Relaxed point defects in SiC (P63mc)

Each is one defect in a periodic cell, named by the atoms that it adds and removes. Nearby atoms may have rearranged, and its site needn't be the most stable one. Unless it was free, the lattice is the bulk crystal's, which may come from another functional.

Ga in place of one Si atom (C48GaSi47, charge -1), relaxed in r2SCAN:
96
Lattice="0 0 10.0762 9.233 5.3307 0 0 10.6613 0" pbc="T T T"
Si 1.552 2.674 0.008
Si 4.621 2.67 0.003
Si -0.001 5.325 0.003
Si 3.085 5.332 0.002
Si 6.163 5.334 0.003
Si 1.535 7.989 0.002
Si 4.613 8.002 0.002
Si 7.681 8.004 0.008
Si 0.001 10.645 0.009
Si 3.072 10.663 0.004
Si 6.147 10.662 0.003
Si 7.696 13.321 0.002
C 1.626 2.715 1.852
C 3.089 5.343 1.889
C 6.161 5.335 1.889
C 1.543 7.976 1.889
C 4.6 8.001 1.889
C 7.608 8.046 1.852
C 0 10.56 1.853
C 3.069 10.663 1.89
C 6.141 10.673 1.89
C 9.232 10.653 1.889
C 4.633 13.33 1.889
C 7.688 13.307 1.888
Ga -0.001 1.776 2.522
Si 3.078 1.792 2.508
Si 1.553 4.435 2.508
Si 4.622 4.446 2.513
Si 3.076 7.107 2.512
Si 6.153 7.124 2.507
Si 1.523 9.76 2.509
Si 4.606 9.776 2.514
Si 7.677 9.765 2.508
Si 6.152 12.437 2.512
Si 9.23 12.428 2.513
Si 7.706 15.091 2.506
C 3.075 1.778 4.411
C 1.54 4.438 4.411
C 4.617 4.442 4.41
C 7.695 4.442 4.409
C -0.001 7.105 4.411
C 3.078 7.107 4.409
C 6.156 7.109 4.41
C 1.534 9.771 4.412
C 4.614 9.774 4.412
C 7.692 9.77 4.411
C 6.154 12.438 4.409
C 9.231 7.105 4.523
Si 4.614 2.664 5.033
Si 0 5.325 5.031
Si 3.076 5.33 5.032
Si 6.159 5.333 5.031
Si 1.539 7.996 5.033
Si 4.619 7.995 5.033
Si 3.072 10.663 5.032
Si 6.157 10.661 5.032
Si 7.694 13.328 5.032
Si -0.001 0.009 5.053
Si 1.528 2.658 5.051
Si 7.703 7.991 5.051
C 1.551 2.672 6.942
C 4.619 2.668 6.921
C -0.001 5.328 6.923
C 3.083 5.334 6.921
C 6.16 5.332 6.923
C 1.538 7.99 6.921
C 4.613 7.999 6.921
C 7.684 8.003 6.942
C 0 10.646 6.944
C 3.074 10.661 6.924
C 6.149 10.664 6.921
C 7.693 13.322 6.92
Si 1.537 0.89 7.566
Si 0.002 3.552 7.565
Si 3.086 3.559 7.561
Si 6.159 3.555 7.555
Si 1.541 6.214 7.555
Si 4.622 6.222 7.555
Si 7.699 6.221 7.566
Si 0 8.874 7.56
Si 3.074 8.884 7.555
Si 6.15 8.889 7.559
Si 7.693 11.546 7.555
Si 4.613 11.553 7.555
C 3.094 3.562 9.442
C 0.001 8.868 9.441
C 6.142 8.893 9.44
C 4.613 11.555 9.45
C 6.162 14.216 9.449
C 1.539 0.89 9.458
C 0.001 3.553 9.456
C 1.543 6.213 9.45
C 4.622 6.224 9.45
C 7.698 6.221 9.457
C 3.072 8.884 9.45
C 7.691 11.544 9.45
